Relaxed point defects in MgCu2In2S5 (I-42d)

Each is one defect in a periodic cell, named by the atoms that it adds and removes. Nearby atoms may have rearranged, and its site needn't be the most stable one. Unless it was free, the lattice is the bulk crystal's, which may come from another functional.

In in place of one S atom (Cu32In33Mg16S79, charge +1), loosely relaxed in r2SCAN+rVV10:
160
Lattice="11.0659 0 0 5.533 11.0659 0 2.7665 -2.7665 27.7555" pbc="T T T"
S 1.305 1.417 1.434
S 4.204 4.047 1.434
S 9.761 4.045 1.449
S 6.852 6.9 1.367
S 12.359 6.96 1.42
S 9.77 9.576 1.397
S 15.255 9.596 1.404
S 6.837 1.438 1.452
Cu 5.449 8.16 2.666
In 2.724 -0.105 2.751
In 8.312 -0.012 2.811
Cu 11.026 2.683 2.818
Cu 5.527 2.759 2.816
In 8.294 5.502 2.794
In 13.808 5.511 2.77
Cu 11.05 8.266 2.791
S 6.916 9.309 4
S 4.161 1.436 4.15
S 9.689 1.475 4.227
S 12.435 3.947 4.186
S 6.913 3.975 4.209
S 9.695 7.023 4.177
S 15.18 7.038 4.165
S 12.44 9.496 4.163
Cu 3.13 3.048 5.277
In 11.193 -0.176 5.438
In 5.559 5.577 5.534
Cu 8.274 8.262 5.519
Cu 13.829 8.293 5.547
In 5.598 -0.034 5.566
Cu 8.338 2.78 5.563
In 11.042 5.499 5.582
S 7.083 1.386 6.935
S 12.611 6.899 6.919
S 9.545 9.618 6.896
S 15.044 9.686 6.895
In 1.888 1.386 6.951
S 3.998 4.198 6.981
S 9.51 4.16 6.984
S 7.071 6.929 6.954
Cu 8.326 -0.007 8.311
In 5.598 2.799 8.312
Cu 8.288 5.548 8.336
In 11.104 8.249 8.344
In 5.503 8.331 8.29
Cu 13.802 5.558 8.363
In 11.176 2.945 8.454
Cu 3.135 -0.303 8.604
S 4.147 1.331 9.717
S 9.676 1.291 9.657
S 6.901 4.339 9.714
S 9.644 6.801 9.714
S 15.22 6.81 9.694
S 6.891 9.886 9.686
S 12.446 9.86 9.668
S 12.44 4.53 9.887
Cu 5.514 0.012 11.049
Cu 11.02 0.083 11.06
In 8.306 2.782 11.072
In 13.783 2.874 11.132
Cu 5.509 5.572 11.082
In 8.268 8.33 11.105
In 13.826 8.331 11.085
Cu 10.97 5.682 11.214
S 6.826 1.327 12.421
S 12.364 1.349 12.445
S 9.734 9.789 12.443
S 15.289 9.789 12.429
S 9.718 4.237 12.477
S 4.235 4.256 12.479
S 6.822 6.877 12.452
S 12.382 6.938 12.512
Mg 2.748 0.036 13.901
Mg 8.285 0.016 13.882
Mg 5.535 2.774 13.903
Mg 11.047 2.787 13.91
Mg 8.273 5.561 13.911
Mg 13.827 5.567 13.917
Mg 16.579 8.334 13.899
Mg 11.037 8.359 13.934
S 6.981 -1.416 15.336
S 12.51 -1.431 15.318
S 4.084 1.461 15.323
S 9.605 1.452 15.318
S 6.975 4.093 15.329
S 12.511 4.097 15.321
S 9.608 6.998 15.326
S 15.157 7.004 15.332
In 5.529 0.023 16.736
In 11.055 0.009 16.722
Cu 8.298 2.772 16.688
Cu 13.827 2.773 16.686
In 5.528 5.542 16.729
In 11.061 5.545 16.72
Cu 8.289 8.313 16.689
Cu 13.827 8.312 16.689
S 3.987 -1.381 18.069
S 9.519 -1.382 18.075
S 7.077 1.403 18.082
S 12.603 1.395 18.067
S 15.051 4.148 18.071
S 9.523 4.15 18.068
S 7.075 6.93 18.073
S 12.606 6.93 18.069
Cu 8.297 0.005 19.444
Cu 13.828 0.006 19.436
In 11.062 2.77 19.449
Cu 8.299 5.536 19.438
Cu 13.827 5.536 19.437
In 11.059 8.303 19.448
In 5.529 2.777 19.457
In 16.595 8.303 19.451
S 6.915 -1.222 20.814
S 12.453 -1.221 20.812
S 4.146 1.222 20.812
S 9.681 1.223 20.817
S 6.921 4.316 20.817
S 12.45 4.312 20.814
S 9.68 6.755 20.814
S 15.213 6.752 20.812
Cu 5.527 -0.003 22.181
Cu 11.065 -0.004 22.18
In 8.293 2.762 22.188
In 13.827 2.761 22.184
Cu 11.062 5.529 22.182
Cu 16.597 5.533 22.184
In 8.297 8.296 22.185
In 13.825 8.291 22.18
S 9.844 -1.4 23.549
S 4.308 -1.391 23.562
S 6.751 1.378 23.56
S 12.285 1.379 23.558
S 9.841 4.14 23.561
S 15.375 4.139 23.556
S 12.284 6.914 23.559
S 17.821 6.916 23.56
In 8.295 -0.022 24.898
In 13.824 -0.008 24.913
Cu 5.521 2.751 24.938
Cu 11.056 2.752 24.937
In 8.293 5.525 24.913
In 13.829 5.525 24.907
Cu 11.059 8.29 24.94
Cu 16.598 8.295 24.938
S 6.851 -1.464 26.309
S 12.376 -1.456 26.314
S 9.746 1.417 26.298
S 15.278 1.431 26.316
S 6.841 4.068 26.304
S 12.39 4.06 26.297
S 9.743 6.97 26.312
S 15.276 6.976 26.302
Mg 5.518 -0.034 27.734
Mg 11.058 -0.014 27.748
Mg 8.273 2.712 27.7
Mg 13.814 2.734 27.732
Mg 11.063 5.502 27.713
Mg 16.576 5.511 27.719
Mg 8.285 8.28 27.727
Mg 13.838 8.292 27.73

In in place of one S atom (Cu32In33Mg16S79, charge -1), loosely relaxed in r2SCAN+rVV10:
160
Lattice="11.0659 0 0 5.533 11.0659 0 2.7665 -2.7665 27.7555" pbc="T T T"
Mg 13.811 8.28 -0.001
Mg 16.576 11.052 0.003
S 1.303 1.422 1.424
S 6.863 1.431 1.367
S 4.185 4.086 1.395
S 9.76 4.068 1.42
S 6.846 6.933 1.376
S 12.367 6.958 1.429
S 9.727 9.602 1.408
S 15.24 9.611 1.405
Cu 5.594 2.811 2.697
Cu 5.494 8.24 2.715
In 2.691 -0.083 2.847
In 8.272 -0.008 2.843
Cu 11.026 2.698 2.81
In 8.305 5.523 2.803
In 13.804 5.501 2.836
Cu 11.034 8.278 2.776
S 4.251 1.494 4.014
S 15.186 7.074 4.145
S 6.847 9.416 4.105
S 9.617 1.519 4.171
S 12.425 3.929 4.197
S 6.897 4.014 4.167
S 9.688 7.041 4.176
S 12.38 9.52 4.171
Cu 3.22 3.112 5.202
In 5.612 5.652 5.535
Cu 8.266 8.296 5.501
Cu 13.792 8.284 5.508
In 5.498 0.003 5.594
Cu 8.289 2.783 5.554
In 10.995 5.467 5.608
In 11.153 0.096 5.691
In 2.273 1.381 6.931
S 7.05 1.385 6.938
S 4.075 4.29 6.926
S 12.621 6.848 6.891
S 14.952 9.663 6.899
S 9.425 4.179 6.98
S 7.093 6.986 6.983
S 9.589 9.548 6.956
In 11.16 2.68 8.188
Cu 8.282 -0.008 8.32
In 5.511 2.769 8.294
In 11.142 8.187 8.337
In 5.461 8.371 8.26
Cu 13.803 5.53 8.366
Cu 8.253 5.557 8.365
Cu 3.197 -0.334 8.691
S 9.623 1.247 9.699
S 6.862 4.313 9.713
S 9.659 6.763 9.733
S 15.221 6.797 9.693
S 12.429 9.819 9.705
S 6.885 9.895 9.686
S 12.392 4.416 9.772
S 4.253 1.28 9.862
In 8.29 2.776 11.041
In 13.764 2.853 11.04
In 8.271 8.327 11.045
Cu 11.019 0.069 11.065
Cu 5.496 5.553 11.085
In 13.838 8.311 11.068
Cu 5.595 -0.042 11.171
Cu 11.034 5.594 11.154
S 6.831 6.87 12.447
S 6.869 1.334 12.504
S 12.367 1.347 12.452
S 4.201 4.235 12.474
S 9.718 4.227 12.475
S 12.386 6.902 12.5
S 9.72 9.749 12.479
S 15.291 9.763 12.457
Mg 2.745 0.033 13.878
Mg 8.314 0.003 13.895
Mg 5.518 2.78 13.882
Mg 11.048 2.784 13.88
Mg 8.278 5.552 13.88
Mg 13.827 5.551 13.894
Mg 11.051 8.324 13.908
Mg 16.594 8.315 13.883
S 6.983 -1.438 15.341
S 12.515 -1.438 15.327
S 4.074 1.462 15.331
S 9.621 1.458 15.341
S 6.975 4.091 15.331
S 12.509 4.089 15.329
S 9.604 6.99 15.334
S 15.153 6.997 15.335
In 5.529 0.017 16.706
In 11.068 0.005 16.712
Cu 8.295 2.774 16.688
Cu 13.825 2.775 16.692
In 5.532 5.54 16.709
In 11.058 5.538 16.703
Cu 8.293 8.31 16.692
Cu 13.831 8.303 16.694
S 3.991 -1.379 18.073
S 9.525 -1.383 18.078
S 7.072 1.395 18.078
S 12.607 1.392 18.081
S 9.522 4.151 18.076
S 15.056 4.153 18.076
S 7.073 6.926 18.078
S 12.603 6.92 18.073
Cu 8.298 0.005 19.441
Cu 13.832 0.002 19.444
In 5.53 2.772 19.446
In 11.059 2.769 19.447
Cu 8.298 5.536 19.442
Cu 13.828 5.535 19.443
In 11.063 8.303 19.441
In 16.595 8.301 19.449
S 6.918 -1.225 20.812
S 12.451 -1.224 20.816
S 4.15 1.226 20.816
S 9.677 1.226 20.819
S 6.919 4.307 20.817
S 12.448 4.308 20.816
S 9.68 6.76 20.814
S 15.211 6.757 20.816
Cu 5.533 -0.003 22.18
Cu 11.062 -0.004 22.183
In 8.295 2.764 22.199
In 13.829 2.763 22.19
Cu 11.061 5.53 22.181
Cu 16.596 5.53 22.181
In 8.293 8.294 22.193
In 13.824 8.293 22.191
S 4.309 -1.391 23.551
S 9.838 -1.395 23.553
S 6.755 1.376 23.559
S 12.288 1.381 23.553
S 9.838 4.149 23.559
S 15.372 4.143 23.554
S 12.285 6.91 23.557
S 17.818 6.913 23.556
In 8.296 -0.016 24.928
In 13.83 -0.007 24.921
Cu 5.522 2.754 24.936
Cu 11.062 2.762 24.934
In 8.289 5.529 24.93
In 13.829 5.525 24.926
Cu 11.052 8.286 24.937
Cu 16.59 8.288 24.94
S 6.838 -1.464 26.297
S 12.384 -1.461 26.292
S 9.747 1.439 26.292
S 15.277 1.438 26.305
S 6.834 4.075 26.296
S 12.382 4.07 26.299
S 9.735 6.979 26.307
S 15.271 6.974 26.304
Mg 11.079 -0.003 27.738
Mg 8.281 2.743 27.722
Mg 13.825 2.753 27.748
Mg 11.056 5.518 27.741
Mg 13.81 8.283 27.749
Mg 5.511 -0.033 27.751

In in place of one Cu atom (Cu31In33Mg16S80, charge +2), relaxed in r2SCAN+rVV10:
160
Lattice="11.0659 0 0 5.533 11.0659 0 2.7665 -2.7665 27.7555" pbc="T T T"
Mg 5.536 -0.003 0.057
Mg 2.768 2.766 0.082
Mg 8.301 2.767 0.062
Mg 5.537 5.547 0.066
Mg 11.066 5.537 0.057
Mg 8.302 8.309 0.051
Mg 13.833 8.29 0.051
Mg 16.597 11.052 0.066
S 1.314 1.439 1.461
S 6.855 1.444 1.454
S 4.222 4.094 1.46
S 9.748 4.09 1.453
S 6.863 6.986 1.457
S 12.388 6.976 1.457
S 9.748 9.623 1.457
S 15.272 9.613 1.457
Cu 5.538 2.766 2.816
Cu 11.065 2.767 2.816
Cu 5.535 8.3 2.814
Cu 11.069 8.299 2.814
In 2.767 -0.003 2.876
In 8.299 -0.003 2.874
In 8.303 5.535 2.873
In 13.834 5.535 2.876
S 4.163 1.547 4.196
S 9.692 1.545 4.197
S 6.909 3.988 4.197
S 12.44 3.986 4.196
S 9.698 7.079 4.198
S 15.23 7.08 4.197
S 6.904 9.518 4.199
S 12.438 9.519 4.198
In 5.533 -0.001 5.589
In 11.065 0 5.588
Cu 2.768 2.766 5.566
Cu 8.301 2.766 5.568
In 5.535 5.533 5.587
In 11.068 5.532 5.588
Cu 8.302 8.298 5.566
Cu 13.834 8.299 5.565
S 7.08 1.387 6.943
S 12.612 1.388 6.941
S 3.987 4.147 6.942
S 9.52 4.147 6.943
S 7.081 6.92 6.942
S 12.614 6.92 6.941
S 9.519 9.679 6.943
S 15.051 9.679 6.942
Cu 2.766 0 8.31
Cu 8.298 -0.001 8.311
In 5.533 2.767 8.318
In 11.066 2.766 8.317
Cu 8.3 5.532 8.312
Cu 13.832 5.533 8.31
In 5.532 8.3 8.315
In 11.066 8.299 8.316
S 4.151 1.22 9.686
S 9.685 1.219 9.685
S 6.913 4.313 9.688
S 12.444 4.314 9.686
S 9.686 6.754 9.686
S 15.219 6.753 9.685
S 6.91 9.848 9.686
S 12.444 9.846 9.686
In 8.3 2.765 11.029
In 13.83 2.767 11.029
In 8.297 8.301 11.029
In 13.832 8.299 11.028
Cu 5.531 0 11.061
Cu 11.064 0 11.063
Cu 5.53 5.532 11.063
Cu 11.065 5.534 11.063
S 6.851 1.315 12.427
S 12.38 1.321 12.429
S 4.213 4.214 12.429
S 9.749 4.213 12.428
S 6.848 6.853 12.428
S 12.382 6.852 12.43
S 15.281 9.746 12.429
S 9.746 9.751 12.428
Mg 2.763 0.002 13.836
Mg 8.299 -0.003 13.836
Mg 5.529 2.76 13.83
Mg 11.068 2.77 13.838
Mg 8.299 5.533 13.832
Mg 13.831 5.533 13.84
Mg 11.067 8.305 13.83
Mg 16.594 8.296 13.837
S 6.988 -1.459 15.297
S 12.516 -1.457 15.293
S 4.073 1.46 15.297
S 9.611 1.457 15.293
S 6.987 4.069 15.285
S 12.52 4.077 15.302
S 9.608 6.998 15.287
S 15.142 6.991 15.302
In 5.53 0.001 16.628
In 11.065 0.001 16.628
Cu 8.303 2.77 16.64
In 5.527 5.515 16.625
In 11.071 5.555 16.626
Cu 8.296 8.3 16.642
Cu 13.836 2.77 16.658
Cu 13.829 8.298 16.657
S 3.991 -1.381 18.031
S 9.518 -1.367 18.043
S 7.071 1.386 18.028
S 12.61 1.371 18.042
S 9.517 4.168 18.023
S 15.056 4.156 18.049
S 7.078 6.904 18.024
S 12.607 6.916 18.049
In 11.131 2.856 19.318
In 16.529 8.213 19.318
Cu 8.237 -0.032 19.38
Cu 13.884 0.034 19.386
In 5.537 2.767 19.377
Cu 8.299 5.536 19.402
Cu 13.832 5.536 19.415
In 11.06 8.303 19.377
S 12.544 -1.337 20.716
S 9.582 1.341 20.714
S 6.901 -1.228 20.804
S 4.162 1.232 20.802
S 6.902 4.322 20.78
S 12.445 4.329 20.819
S 9.695 6.749 20.781
S 15.217 6.741 20.821
In 13.925 2.849 22.133
In 13.739 8.222 22.135
Cu 5.532 0.003 22.171
In 11.063 0.004 22.195
Cu 11.057 5.545 22.189
Cu 16.607 5.525 22.19
In 8.217 2.863 22.26
In 8.379 8.207 22.259
S 4.327 -1.373 23.563
S 6.74 1.375 23.564
S 9.832 4.174 23.58
S 15.391 4.168 23.597
S 12.275 6.899 23.596
S 17.834 6.894 23.58
S 9.728 -1.48 23.678
S 12.406 1.483 23.676
Cu 5.546 2.766 24.962
Cu 11.025 2.821 25.002
In 8.301 5.535 25.018
In 13.834 5.535 24.987
Cu 16.643 8.248 25.003
Cu 11.056 8.3 24.961
In 13.923 -0.064 25.063
In 8.212 0.068 25.064
S 12.377 -1.461 26.345
S 9.759 1.465 26.344
S 6.847 4.067 26.342
S 12.383 4.083 26.345
S 9.755 7.001 26.342
S 15.285 6.985 26.345
S 6.823 -1.469 26.352
S 15.312 1.47 26.353

In in place of one Cu atom (Cu31In33Mg16S80, charge +1, atomic moments summing to 0.7 μB), relaxed in r2SCAN+rVV10:
160
Lattice="11.0659 0 0 5.533 11.0659 0 2.7665 -2.7665 27.7555" pbc="T T T"
Mg 8.303 2.768 0.044
Mg 5.537 -0.005 0.053
Mg 2.767 2.766 0.095
Mg 5.541 5.542 0.06
Mg 11.066 5.538 0.052
Mg 8.301 8.319 0.052
Mg 13.836 8.283 0.053
Mg 16.593 11.058 0.058
S 1.305 1.44 1.481
S 6.856 1.449 1.461
S 4.229 4.093 1.48
S 9.747 4.087 1.462
S 6.86 6.988 1.469
S 12.385 6.975 1.475
S 9.751 9.624 1.477
S 15.276 9.613 1.469
Cu 5.543 2.763 2.83
Cu 11.062 2.771 2.83
Cu 5.536 8.3 2.827
Cu 11.07 8.3 2.829
In 2.767 -0.001 2.876
In 8.299 -0.001 2.869
In 8.304 5.535 2.869
In 13.835 5.534 2.877
S 4.163 1.546 4.21
S 9.69 1.544 4.21
S 6.913 3.99 4.211
S 12.441 3.987 4.211
S 9.695 7.077 4.211
S 15.229 7.08 4.212
S 6.908 9.521 4.213
S 12.442 9.523 4.211
In 5.534 0 5.592
In 11.064 0 5.59
Cu 2.769 2.766 5.574
Cu 8.302 2.766 5.575
In 5.536 5.533 5.589
In 11.067 5.532 5.591
Cu 8.302 8.298 5.574
Cu 13.834 8.3 5.573
S 7.078 1.388 6.946
S 12.611 1.387 6.943
S 3.989 4.148 6.944
S 9.521 4.147 6.945
S 7.08 6.919 6.945
S 12.612 6.92 6.944
S 9.521 9.681 6.945
S 15.052 9.681 6.945
Cu 2.765 0 8.307
Cu 8.298 0 8.309
In 5.532 2.767 8.315
In 11.065 2.765 8.314
Cu 8.299 5.531 8.31
Cu 13.832 5.532 8.307
In 5.532 8.3 8.311
In 11.065 8.3 8.313
S 4.15 1.222 9.676
S 9.685 1.22 9.677
S 6.912 4.312 9.681
S 12.444 4.313 9.677
S 9.684 6.755 9.678
S 15.219 6.754 9.675
S 6.911 9.846 9.678
S 12.445 9.845 9.679
In 8.3 2.765 11.029
In 13.828 2.765 11.029
In 8.296 8.299 11.029
In 13.833 8.298 11.028
Cu 5.529 0 11.052
Cu 11.063 0 11.056
Cu 5.53 5.533 11.056
Cu 11.063 5.533 11.054
S 6.852 1.312 12.415
S 12.376 1.321 12.419
S 4.214 4.214 12.417
S 9.75 4.213 12.419
S 6.845 6.852 12.42
S 12.381 6.851 12.417
S 15.284 9.744 12.419
S 9.743 9.752 12.416
Mg 2.758 0 13.838
Mg 8.304 -0.002 13.839
Mg 5.529 2.757 13.828
Mg 11.066 2.769 13.844
Mg 8.299 5.533 13.835
Mg 13.83 5.532 13.838
Mg 11.066 8.306 13.828
Mg 16.594 8.296 13.844
S 6.989 -1.459 15.274
S 12.511 -1.452 15.284
S 4.071 1.458 15.275
S 9.617 1.451 15.286
S 6.987 4.065 15.266
S 12.517 4.084 15.286
S 9.607 7.001 15.267
S 15.144 6.981 15.285
In 5.531 0.001 16.625
Cu 8.304 2.77 16.635
Cu 13.834 2.77 16.642
In 5.528 5.506 16.629
In 11.068 5.562 16.628
Cu 8.292 8.299 16.636
Cu 13.829 8.297 16.64
In 11.066 0 16.65
S 3.995 -1.381 18.013
S 9.516 -1.382 18.034
S 7.066 1.384 18.009
S 12.612 1.384 18.035
S 15.052 4.148 18.037
S 9.518 4.178 18.001
S 7.076 6.892 18.002
S 12.609 6.922 18.035
In 11.106 2.849 19.336
In 16.552 8.218 19.337
Cu 8.24 -0.037 19.375
Cu 13.885 0.038 19.381
In 5.546 2.77 19.383
Cu 8.298 5.536 19.399
Cu 13.833 5.537 19.407
In 11.052 8.3 19.386
S 12.577 -1.361 20.682
S 9.546 1.365 20.679
S 6.9 -1.229 20.8
S 4.163 1.235 20.798
S 6.886 4.348 20.776
S 12.459 4.322 20.809
S 9.709 6.722 20.777
S 15.203 6.75 20.814
Cu 5.531 0.004 22.172
In 11.062 0.006 22.202
In 13.931 2.849 22.158
In 8.213 2.857 22.234
Cu 11.062 5.519 22.187
Cu 16.602 5.551 22.189
In 8.38 8.214 22.235
In 13.732 8.224 22.16
S 4.334 -1.377 23.569
S 6.736 1.376 23.57
S 9.828 4.16 23.583
S 15.414 4.188 23.604
S 12.254 6.879 23.603
S 17.836 6.908 23.584
S 9.692 -1.519 23.713
S 12.443 1.522 23.711
In 8.207 0.04 25.048
In 13.929 -0.036 25.045
Cu 5.544 2.766 24.969
Cu 11.028 2.823 25.01
In 8.3 5.537 25.003
In 13.834 5.535 24.98
Cu 16.641 8.248 25.012
Cu 11.06 8.299 24.969
S 12.388 -1.453 26.345
S 9.75 1.459 26.346
S 6.809 -1.47 26.386
S 15.326 1.471 26.385
S 6.853 4.067 26.354
S 12.383 4.097 26.369
S 9.75 7.001 26.354
S 15.287 6.971 26.368

In in place of one Mg atom (Cu32In33Mg15S80, charge +1), loosely relaxed in r2SCAN+rVV10:
160
Lattice="11.0659 0 0 5.533 11.0659 0 2.7665 -2.7665 27.7555" pbc="T T T"
Mg 2.765 2.767 0.005
Mg 5.508 5.55 0.018
Mg 13.826 8.287 -0.001
Mg 5.554 11.047 0.02
S 1.313 1.451 1.437
S 4.217 4.082 1.438
S 6.852 6.984 1.428
S 12.38 6.975 1.444
S 9.747 9.621 1.445
S 15.277 9.614 1.431
S 6.834 1.435 1.461
S 9.761 4.098 1.467
In 2.761 0.001 2.845
Cu 5.525 2.773 2.817
Cu 11.076 2.756 2.825
In 13.833 5.533 2.847
Cu 5.534 8.298 2.804
Cu 11.066 8.299 2.806
In 8.332 -0.039 2.884
In 8.261 5.572 2.884
S 4.155 1.542 4.193
S 9.691 1.541 4.2
S 6.907 3.988 4.201
S 12.44 3.993 4.194
S 9.698 7.079 4.199
S 15.224 7.075 4.191
S 6.906 9.526 4.192
S 12.432 9.518 4.202
In 5.529 0.004 5.599
In 11.075 -0.001 5.601
Cu 2.766 2.767 5.568
Cu 8.3 2.766 5.575
In 5.523 5.537 5.599
In 11.069 5.532 5.599
Cu 8.299 8.301 5.567
Cu 13.834 8.298 5.569
S 7.074 1.39 6.945
S 12.612 1.392 6.948
S 3.986 4.145 6.945
S 9.522 4.147 6.945
S 7.075 6.922 6.943
S 12.609 6.924 6.946
S 9.52 9.679 6.944
S 15.055 9.68 6.942
Cu 2.768 0.001 8.318
Cu 8.3 0.001 8.315
In 5.532 2.768 8.337
In 11.065 2.768 8.337
Cu 8.299 5.536 8.316
Cu 13.832 5.535 8.317
In 5.531 8.301 8.334
In 11.065 8.303 8.335
S 4.148 1.225 9.69
S 9.681 1.224 9.689
S 6.916 4.313 9.689
S 12.449 4.313 9.69
S 9.681 6.759 9.688
S 15.214 6.758 9.689
S 6.915 9.845 9.688
S 12.449 9.846 9.688
Cu 5.532 0.002 11.069
Cu 11.065 0.002 11.069
In 8.299 2.768 11.06
In 13.832 2.768 11.062
Cu 5.532 5.536 11.069
Cu 11.064 5.536 11.069
In 8.299 8.302 11.06
In 13.832 8.303 11.06
S 6.846 1.319 12.44
S 12.379 1.319 12.441
S 4.219 4.219 12.441
S 9.751 4.218 12.44
S 6.847 6.852 12.44
S 12.38 6.853 12.439
S 9.752 9.751 12.44
S 15.284 9.752 12.441
Mg 2.766 0.001 13.877
Mg 8.298 0.001 13.878
Mg 5.531 2.767 13.879
Mg 11.065 2.768 13.879
Mg 8.298 5.534 13.878
Mg 13.831 5.535 13.878
Mg 11.064 8.301 13.878
Mg 16.597 8.301 13.879
S 6.984 -1.452 15.315
S 12.517 -1.452 15.315
S 4.081 1.452 15.316
S 9.614 1.453 15.316
S 6.984 4.081 15.315
S 12.517 4.081 15.316
S 9.615 6.986 15.316
S 15.148 6.986 15.316
In 5.533 0 16.694
In 11.066 0 16.693
Cu 8.299 2.765 16.681
Cu 13.832 2.766 16.681
In 5.533 5.532 16.694
In 11.066 5.533 16.694
Cu 8.301 8.301 16.681
Cu 13.833 8.3 16.681
S 3.992 -1.384 18.065
S 9.525 -1.384 18.065
S 7.073 1.384 18.066
S 12.605 1.385 18.065
S 9.523 4.148 18.063
S 15.058 4.147 18.064
S 7.074 6.919 18.063
S 12.606 6.92 18.063
Cu 8.299 -0.001 19.431
Cu 13.832 0 19.429
In 5.532 2.766 19.427
In 11.062 2.766 19.426
Cu 8.299 5.533 19.428
Cu 13.832 5.532 19.426
In 11.065 8.3 19.427
In 16.599 8.3 19.425
S 6.917 -1.223 20.812
S 12.447 -1.221 20.81
S 4.147 1.222 20.811
S 9.682 1.222 20.811
S 6.914 4.313 20.809
S 12.443 4.315 20.806
S 9.683 6.754 20.809
S 15.219 6.751 20.806
Cu 5.532 0 22.177
Cu 11.065 0.001 22.175
In 8.299 2.77 22.163
In 13.832 2.777 22.159
Cu 11.064 5.534 22.18
Cu 16.598 5.531 22.18
In 8.295 8.296 22.163
In 13.829 8.286 22.159
S 4.316 -1.399 23.557
S 9.843 -1.392 23.553
S 6.749 1.398 23.557
S 12.287 1.391 23.554
S 9.836 4.146 23.56
S 15.373 4.144 23.559
S 12.29 6.92 23.559
S 17.824 6.92 23.56
In 8.26 -0.034 24.869
In 13.868 0.035 24.871
Cu 5.524 2.768 24.943
Cu 11.08 2.786 24.925
In 8.298 5.534 24.916
In 13.831 5.533 24.905
Cu 11.072 8.294 24.944
Cu 16.584 8.281 24.928
S 12.396 -1.469 26.285
S 6.85 -1.447 26.322
S 15.278 1.446 26.322
S 9.732 1.468 26.285
S 6.851 4.08 26.311
S 12.383 4.085 26.319
S 9.745 6.985 26.312
S 15.281 6.978 26.319
Mg 13.847 2.788 27.737
Mg 13.811 8.273 27.735
In 11.064 0 27.75
Mg 11.069 5.543 27.752
